Relaxed structures: P63/mmc Tc(0001) on F-43m LiZnP(110)

11 cells of Tc(0001) on 3 of LiZnP(110), with [5-4-10] along [1-1-2]; the film is strained by +1.4% and −4.9% in the plane and +1.4% along its normal. The learned potential PET-MAD placed the film on the substrate, for up to three pairs of terminations. DFT then relaxed up to 6 Å on each side of the interface, with the rest of the substrate held and the rest of the film rigid, and the same atoms of each slab alone.

The interface (Li33P33Tc66Zn33), relaxed in r2SCAN+rVV10:
165
Lattice="4.023 5.6894 0 -8.0461 5.6894 0 0 0 48" pbc="T T F"
Li -4.021 5.625 7.297
Li 0.002 5.625 7.297
Li -4.021 11.315 7.297
P -6.033 7.103 7.488
P -2.01 7.103 7.488
P 2.013 7.103 7.488
Zn 0 2.505 7.93
Zn -4.023 8.194 7.93
Zn 0 8.194 7.93
P -4.022 4.304 9.483
P 0.001 4.304 9.483
Zn -6.033 5.736 9.484
Zn -2.01 5.736 9.484
Zn 2.013 5.736 9.484
P -4.022 9.994 9.483
Li -2.011 2.892 9.586
Li 2.012 2.892 9.586
Li -2.011 8.582 9.586
Zn 0 2.832 11.534
Li -4.021 5.682 11.524
Li 0.002 5.682 11.524
P -6.034 7.106 11.54
P -2.011 7.106 11.54
P 2.012 7.106 11.54
Zn -4.023 8.521 11.534
Zn 0 8.521 11.534
Li -4.021 11.372 11.524
Li -2.011 2.845 13.529
Li 2.012 2.845 13.529
P -4.023 4.267 13.529
P 0 4.267 13.529
Zn -6.034 5.689 13.529
Zn -2.011 5.689 13.529
Zn 2.012 5.689 13.529
Li -2.011 8.534 13.529
P -4.023 9.957 13.529
Li 0 0 15.54
P -2.012 1.422 15.54
Zn -4.023 2.845 15.54
Zn 0 2.845 15.54
Li -4.023 5.689 15.54
Li 0 5.689 15.54
P -6.035 7.112 15.54
P -2.011 7.112 15.54
Zn -4.023 8.534 15.54
Li -2.011 2.845 17.552
Li 2.011 2.845 17.552
P -4.023 4.267 17.552
P 0 4.267 17.552
Zn -6.034 5.689 17.552
Zn -2.011 5.689 17.552
Zn 2.012 5.689 17.552
Li -2.011 8.534 17.552
P -4.023 9.957 17.552
Li 0 0 19.564
P -2.011 1.422 19.564
Zn -4.023 2.845 19.564
Zn 0 2.845 19.564
Li -4.023 5.689 19.564
Li 0 5.689 19.564
P -6.035 7.112 19.564
P -2.011 7.112 19.564
Zn -4.023 8.534 19.564
Li -2.011 2.845 21.575
Li 2.012 2.845 21.575
P -4.023 4.267 21.575
P 0 4.267 21.575
Zn -6.034 5.689 21.575
Zn -2.011 5.689 21.575
Zn 2.012 5.689 21.575
Li -2.011 8.534 21.575
P -4.023 9.957 21.575
Li -4.027 5.74 23.546
Li 0.001 5.715 23.548
P -2.002 1.432 23.578
Zn 0.022 2.841 23.562
Zn -4.013 2.858 23.565
Li -8.038 5.685 23.58
P -6.047 7.112 23.619
P -2.004 7.138 23.587
Zn -4.051 8.531 23.586
P -4.005 4.333 25.515
P 0.02 4.27 25.526
Zn 1.993 5.686 25.543
Li -1.989 2.833 25.603
Zn -6.088 5.654 25.637
Zn -1.968 5.714 25.569
P -4.052 9.91 25.569
Li -1.968 8.507 25.651
Li -6.03 8.406 25.855
Li 0.003 5.702 27.442
Zn -3.892 3.208 27.543
Li 3.783 5.7 27.487
Li -3.922 5.799 27.47
Zn -0.078 3.16 27.645
P -2.094 1.534 27.711
Zn -3.752 8.86 27.717
P -1.855 7.159 27.774
P -6.169 6.767 27.867
Tc 0.085 7.315 29.534
Tc -6.837 5.201 29.694
Tc -2.138 5.714 29.734
Tc 0.832 2.158 29.819
Tc -1.764 3.195 29.759
Tc 2.605 6.273 29.82
Tc -4.655 6.849 29.766
Tc -4.316 4.251 29.906
Tc 0.439 4.705 29.908
Tc -2.452 8.378 29.878
Tc -5.092 9.456 29.9
Tc -6.185 6.639 31.836
Tc -0.716 2.007 31.879
Tc -3.304 3.018 31.873
Tc -1.116 4.586 31.934
Tc -3.638 5.647 31.93
Tc 1.082 6.17 31.888
Tc -1.441 7.152 31.856
Tc -4.022 8.218 31.921
Tc -4.36 10.817 31.923
Tc 1.456 3.549 31.984
Tc -1.828 9.766 32.007
Tc 0.793 2.117 34.211
Tc -1.758 3.157 34.216
Tc -4.319 4.196 34.191
Tc 0.412 4.721 34.206
Tc -6.898 5.244 34.231
Tc -2.148 5.758 34.218
Tc 2.6 6.277 34.208
Tc -4.707 6.794 34.221
Tc 0.049 7.309 34.24
Tc -2.485 8.323 34.204
Tc -5.054 9.374 34.229
Tc -0.728 1.997 36.362
Tc -3.288 3.032 36.362
Tc 1.467 3.549 36.362
Tc -1.093 4.583 36.362
Tc -3.654 5.618 36.362
Tc 1.101 6.135 36.362
Tc -6.214 6.652 36.362
Tc -1.459 7.17 36.362
Tc -4.019 8.204 36.362
Tc -1.825 9.756 36.362
Tc -4.385 10.79 36.362
Tc 0.811 2.134 38.593
Tc -1.749 3.168 38.593
Tc -4.309 4.202 38.593
Tc 0.445 4.72 38.593
Tc -6.87 5.237 38.593
Tc -2.115 5.754 38.593
Tc 2.64 6.271 38.593
Tc -4.675 6.788 38.593
Tc 0.079 7.306 38.593
Tc -2.481 8.34 38.593
Tc -5.041 9.375 38.593
Tc -0.715 2.018 40.732
Tc -3.275 3.053 40.732
Tc 1.479 3.57 40.732
Tc -1.081 4.604 40.732
Tc -3.641 5.639 40.732
Tc 1.113 6.156 40.732
Tc -6.201 6.673 40.732
Tc -1.447 7.19 40.732
Tc -4.007 8.225 40.732
Tc -1.812 9.776 40.732
Tc -4.372 10.811 40.732

The strained slab of P63/mmc Tc(0001) alone (Tc66), relaxed in r2SCAN+rVV10:
66
Lattice="4.023 5.6894 0 -8.0461 5.6894 0 0 0 24" pbc="T T F"
Tc 0.778 2.193 6.571
Tc -1.782 3.228 6.571
Tc -4.342 4.262 6.571
Tc 0.412 4.779 6.571
Tc -6.902 5.297 6.571
Tc -2.148 5.814 6.571
Tc 2.607 6.331 6.571
Tc -4.708 6.848 6.571
Tc 0.047 7.366 6.571
Tc -2.513 8.4 6.571
Tc -5.074 9.434 6.571
Tc -0.761 2.017 8.636
Tc -3.321 3.052 8.636
Tc 1.433 3.569 8.636
Tc -1.127 4.604 8.636
Tc -3.687 5.638 8.636
Tc 1.068 6.155 8.636
Tc -6.247 6.672 8.636
Tc -1.492 7.19 8.636
Tc -4.053 8.224 8.636
Tc -1.858 9.776 8.636
Tc -4.418 10.81 8.636
Tc 0.771 2.176 10.957
Tc -1.789 3.21 10.957
Tc -4.349 4.245 10.957
Tc 0.405 4.762 10.957
Tc -6.91 5.279 10.957
Tc -2.155 5.796 10.957
Tc 2.599 6.313 10.957
Tc -4.715 6.831 10.957
Tc 0.039 7.348 10.957
Tc -2.521 8.382 10.957
Tc -5.081 9.417 10.957
Tc -0.729 2.033 13.093
Tc -3.289 3.067 13.093
Tc 1.466 3.585 13.093
Tc -1.095 4.619 13.093
Tc -3.655 5.654 13.093
Tc 1.1 6.171 13.093
Tc -6.215 6.688 13.093
Tc -1.46 7.205 13.093
Tc -4.021 8.24 13.093
Tc -1.826 9.791 13.093
Tc -4.386 10.826 13.093
Tc 0.81 2.169 15.324
Tc -1.75 3.204 15.324
Tc -4.311 4.238 15.324
Tc 0.444 4.755 15.324
Tc -6.871 5.272 15.324
Tc -2.116 5.79 15.324
Tc 2.638 6.307 15.324
Tc -4.676 6.824 15.324
Tc 0.078 7.341 15.324
Tc -2.482 8.376 15.324
Tc -5.042 9.41 15.324
Tc -0.716 2.054 17.463
Tc -3.277 3.088 17.463
Tc 1.478 3.605 17.463
Tc -1.082 4.64 17.463
Tc -3.642 5.674 17.463
Tc 1.112 6.191 17.463
Tc -6.202 6.709 17.463
Tc -1.448 7.226 17.463
Tc -4.008 8.26 17.463
Tc -1.814 9.812 17.463
Tc -4.374 10.846 17.463
